Relaxed point defects in FeZn3Ta2N6 (P21)

Each is one defect in a periodic cell, named by the atoms that it adds and removes. Nearby atoms may have rearranged, and its site needn't be the most stable one. Unless it was free, the lattice is the bulk crystal's, which may come from another functional.

One Ta vacancy (Fe8N48Ta15Zn24, net moment 1 μB), relaxed in r2SCAN:
95
Lattice="-5.6806 -0.0092 -9.7928 0.0613 -0.0138 -19.5814 5.7682 -10.7998 -19.5869" pbc="T T T"
N -0.802 -8.774 -42.488
Ta 4.862 -10.795 -39.181
N -0.768 -8.942 -39.2
Ta 1.091 -8.242 -39.148
Fe 1.922 -10.804 -37.562
N 2.01 -8.795 -37.57
N -1.807 -6.085 -37.617
Zn 4.874 -10.765 -35.983
Zn 1.041 -8.119 -35.937
N -0.848 -8.758 -35.814
N 2.086 -8.888 -34.312
N -1.879 -6.164 -34.291
N -3.627 -3.484 -34.26
Ta 3.924 -8.164 -34.25
N -0.893 -8.759 -32.662
N 1.066 -6.06 -32.725
Zn 4.888 -10.794 -32.587
Zn -0.828 -5.432 -32.59
Zn 1.012 -8.092 -32.452
N 2.198 -8.772 -31.142
Zn 2.016 -10.683 -31.009
Fe 3.88 -8.152 -31.011
N -1.789 -6.182 -30.979
Zn 2.029 -5.54 -31.033
N -3.725 -3.391 -30.92
Ta -0.919 -5.475 -29.373
N -0.923 -3.495 -29.395
N -4.71 -0.769 -29.367
N 0.986 -5.619 -29.326
N -1.852 -6.049 -27.776
N -3.745 -3.401 -27.792
Fe 2.01 -10.798 -27.726
Zn 3.774 -8.157 -27.738
Fe 2.004 -5.45 -27.722
Zn -1.848 -2.736 -27.687
N 2.067 -8.999 -27.601
Zn 0.967 -8.111 -26.334
Zn 4.843 -10.764 -26.177
Zn -0.871 -5.407 -26.155
N 1.06 -6.054 -26.09
N -4.671 -0.687 -26.061
N -0.906 -8.736 -26.033
N -0.884 -3.369 -26.019
Ta 3.899 -8.147 -24.476
N -1.907 -6.165 -24.463
Ta 1.954 -5.455 -24.49
N -3.651 -3.476 -24.483
Ta -1.805 -2.753 -24.463
N -1.903 -0.773 -24.486
Ta -3.755 -0.047 -24.495
N 2.069 -8.865 -24.43
N 1.055 -6.067 -22.92
N -0.9 -3.371 -22.879
N -4.658 -0.677 -22.926
Zn 4.871 -10.795 -22.804
Zn 1.024 -8.11 -22.798
Zn -0.843 -5.418 -22.798
Zn 1.015 -2.682 -22.772
Zn 2.013 -5.416 -21.261
Fe 3.879 -8.165 -21.2
N -3.677 -3.367 -21.198
Fe -1.846 -2.7 -21.24
N -1.806 -0.738 -21.164
Zn -3.723 -0.093 -21.233
N 1.978 -8.807 -21.141
N -1.779 -6.11 -21.143
N 4.645 -8.886 -19.64
N 0.938 -6.235 -19.567
Ta -0.888 -5.459 -19.578
N -0.845 -3.462 -19.619
Ta 1.033 -2.752 -19.577
N -4.762 -1.015 -19.576
Zn 3.887 -8.105 -17.954
N -3.72 -3.428 -17.964
N -1.868 -0.626 -18.042
Fe 1.918 -5.392 -17.935
Zn -1.873 -2.638 -17.902
Zn -0.896 -5.391 -16.381
Zn 0.966 -2.696 -16.36
N 1.014 -6.051 -16.289
N -0.929 -3.361 -16.254
N -4.692 -0.664 -16.295
Ta 1.925 -5.448 -14.699
Ta -1.84 -2.751 -14.686
N -1.93 -0.774 -14.693
Ta -3.784 -0.052 -14.701
N -0.926 -3.373 -13.112
N -4.693 -0.668 -13.137
Zn 0.982 -2.694 -13.011
Fe -1.851 -2.647 -11.496
N -1.825 -0.698 -11.349
Ta 0.986 -3.016 -9.802
Ta -0.878 -0.131 -9.771
N -1.869 -0.697 -8.228
Zn 0.947 -2.688 -6.575
